Relaxed structures: Hg0.375Zn0.5Cd0.125Te/Hg0.375Cd0.625Se0.5625Te0.4375 on CdTe(110)

Each layer is strained to the substrate's lattice, and an alloy is one quasirandom cell.

Bulk Hg0.375Zn0.5Cd0.125Te, strained in its (110) plane (2 Cd, 6 Hg, 16 Te and 8 Zn atoms), relaxed in r2SCAN+rVV10:
32
Lattice="9.232 0 0 0 13.056 0 0 0 8.6817" pbc="T T T"
Te 6.921 4.798 0.982
Hg 9.185 6.544 1.03
Hg 4.654 6.553 1.032
Te 2.426 11.452 0.994
Hg 9.186 12.941 1.048
Zn 4.649 12.968 1.043
Te 2.304 4.923 1.081
Te 6.798 11.337 1.083
Te 4.621 1.409 3.257
Hg 2.359 3.164 3.308
Hg 6.886 3.162 3.303
Te 9.114 8.323 3.253
Cd 2.346 9.788 3.297
Zn 6.893 9.82 3.294
Te 0.006 1.531 3.361
Te 4.741 8.2 3.358
Te 2.426 5.058 5.442
Te 6.923 11.459 5.426
Te 6.8 4.931 5.538
Hg 9.187 6.536 5.475
Zn 4.648 6.575 5.469
Te 2.307 11.573 5.518
Zn 4.65 12.973 5.467
Zn 9.196 12.98 5.468
Te 9.119 1.658 7.488
Te 4.616 8.331 7.485
Te 4.734 1.542 7.594
Cd 2.346 3.152 7.554
Zn 6.891 3.18 7.555
Te 0.006 8.455 7.594
Zn 6.895 9.83 7.555
Zn 2.341 9.86 7.554

Bulk Hg0.375Cd0.625Se0.5625Te0.4375, strained in its (110) plane (10 Cd, 6 Hg, 9 Se and 7 Te atoms), relaxed in r2SCAN+rVV10:
32
Lattice="9.232 0 0 0 13.056 0 0 0 8.6258" pbc="T T T"
Se 2.357 4.879 1.113
Te 6.903 4.861 1.101
Hg 0.092 6.372 1.087
Hg 4.56 6.494 1.117
Se 2.348 11.523 1.123
Se 6.877 11.51 1.125
Cd 4.605 13.03 1.097
Hg 9.228 12.959 1.121
Se 0.057 1.624 3.225
Se 4.578 1.629 3.218
Hg 2.314 3.182 3.231
Te 0.039 8.245 3.221
Se 4.57 8.232 3.222
Cd 6.813 9.737 3.164
Cd 2.413 9.851 3.226
Hg 6.946 3.018 3.259
Cd 4.497 6.506 5.277
Cd 0.118 12.993 5.292
Cd 4.513 0.069 5.388
Se 2.334 4.885 5.371
Te 6.871 4.888 5.387
Hg 0.051 6.413 5.391
Se 2.353 11.51 5.356
Te 6.895 11.536 5.362
Te 0.053 1.667 7.538
Cd 6.796 3.064 7.546
Te 4.578 8.252 7.53
Se 4.54 1.626 7.579
Cd 2.417 3.314 7.563
Te 0.052 8.247 7.572
Cd 6.935 9.855 7.642
Cd 2.313 9.981 7.565

A superlattice of the two layers (24 Cd, 24 Hg, 18 Se, 46 Te and 16 Zn atoms), relaxed in r2SCAN:
128
Lattice="9.232 0 0 0 13.056 0 0 0 34.615" pbc="T T T"
Zn 4.625 0.044 1.033
Te 2.33 4.914 1.096
Te 6.914 4.867 1.137
Hg 9.216 6.533 1.145
Te 2.442 11.553 1.054
Hg 9.208 13.007 1.129
Hg 4.639 6.574 1.161
Te 6.789 11.475 1.183
Te 4.628 1.476 3.302
Te 9.115 8.41 3.282
Cd 2.347 9.874 3.341
Te 0.005 1.595 3.448
Hg 2.365 3.205 3.362
Hg 6.889 3.214 3.436
Te 4.74 8.293 3.418
Zn 6.891 9.926 3.365
Te 2.425 5.137 5.473
Hg 9.189 6.622 5.509
Zn 4.646 6.666 5.522
Te 6.924 11.527 5.513
Zn 4.647 13.035 5.508
Te 6.799 5.021 5.627
Te 2.306 11.636 5.584
Zn 9.199 13.047 5.553
Te 4.727 1.615 7.631
Te 9.122 1.734 7.562
Cd 2.345 3.242 7.601
Zn 6.89 3.248 7.627
Te 4.612 8.403 7.554
Te 0.006 8.526 7.645
Zn 2.34 9.933 7.628
Zn 6.894 9.899 7.637
Te 6.918 4.873 9.723
Te 2.428 11.521 9.749
Te 2.302 4.988 9.831
Hg 4.645 6.619 9.777
Hg 9.186 6.611 9.753
Te 6.798 11.414 9.833
Zn 4.646 13.041 9.761
Hg 9.192 13.006 9.794
Te 4.615 1.479 11.967
Hg 6.888 3.215 12.024
Te 9.116 8.405 11.968
Zn 6.892 9.891 12.039
Te 0.012 1.597 12.111
Hg 2.361 3.244 12.079
Te 4.736 8.276 12.1
Cd 2.344 9.867 12.066
Te 6.807 5.018 14.232
Te 2.418 5.148 14.21
Hg 9.183 6.643 14.192
Zn 4.647 6.67 14.216
Te 6.922 11.514 14.176
Zn 4.645 13.034 14.163
Zn 9.204 13.038 14.207
Te 2.31 11.624 14.303
Te 4.711 1.651 16.229
Te 9.129 1.699 16.234
Zn 6.89 3.226 16.201
Cd 2.33 3.268 16.344
Te 4.609 8.407 16.26
Te 0.01 8.493 16.359
Zn 2.323 9.947 16.388
Zn 6.909 9.929 16.353
Te 6.915 4.798 18.325
Hg 0.059 6.407 18.351
Hg 4.578 6.48 18.356
Se 2.341 11.396 18.397
Se 6.881 11.355 18.37
Cd 4.626 12.899 18.448
Hg 9.208 12.867 18.387
Se 2.331 4.894 18.471
Se 0.059 1.543 20.489
Se 4.571 1.549 20.526
Hg 6.947 2.956 20.503
Hg 2.31 3.132 20.537
Se 4.565 8.153 20.527
Cd 6.812 9.643 20.462
Cd 2.405 9.774 20.544
Te 0.034 8.168 20.572
Cd 4.492 6.426 22.577
Te 6.891 11.471 22.636
Cd 0.114 12.938 22.578
Cd 4.512 0.012 22.713
Se 2.334 4.802 22.694
Te 6.866 4.796 22.659
Hg 0.049 6.321 22.726
Se 2.35 11.449 22.653
Te 0.047 1.594 24.832
Cd 6.796 3.006 24.846
Te 4.576 8.177 24.821
Se 4.546 1.554 24.907
Cd 2.416 3.235 24.882
Te 0.044 8.172 24.888
Cd 6.929 9.791 24.917
Cd 2.308 9.906 24.854
Se 2.355 4.813 27.039
Te 6.904 4.786 27.041
Hg 0.089 6.311 27.041
Hg 4.565 6.425 27.037
Se 6.871 11.426 27.04
Se 2.344 11.452 27.032
Hg 9.213 12.881 27.036
Cd 4.605 12.962 27.054
Se 0.052 1.547 29.14
Hg 2.311 3.095 29.135
Se 4.57 8.159 29.145
Cd 6.815 9.662 29.086
Cd 2.412 9.781 29.128
Se 4.582 1.551 29.185
Hg 6.951 2.953 29.214
Te 0.041 8.163 29.188
Cd 4.499 6.416 31.185
Se 2.361 11.47 31.236
Cd 0.117 12.942 31.23
Se 2.348 4.786 31.278
Te 6.902 11.479 31.271
Cd 4.53 0.013 31.379
Te 6.867 4.799 31.357
Hg 0.062 6.304 31.354
Te 4.591 8.159 33.426
Cd 2.342 9.886 33.39
Te 0.04 1.63 33.463
Cd 2.434 3.202 33.459
Te 0.049 8.206 33.482
Cd 6.919 9.769 33.518
Se 4.584 1.52 33.63
Cd 6.803 3.046 33.58
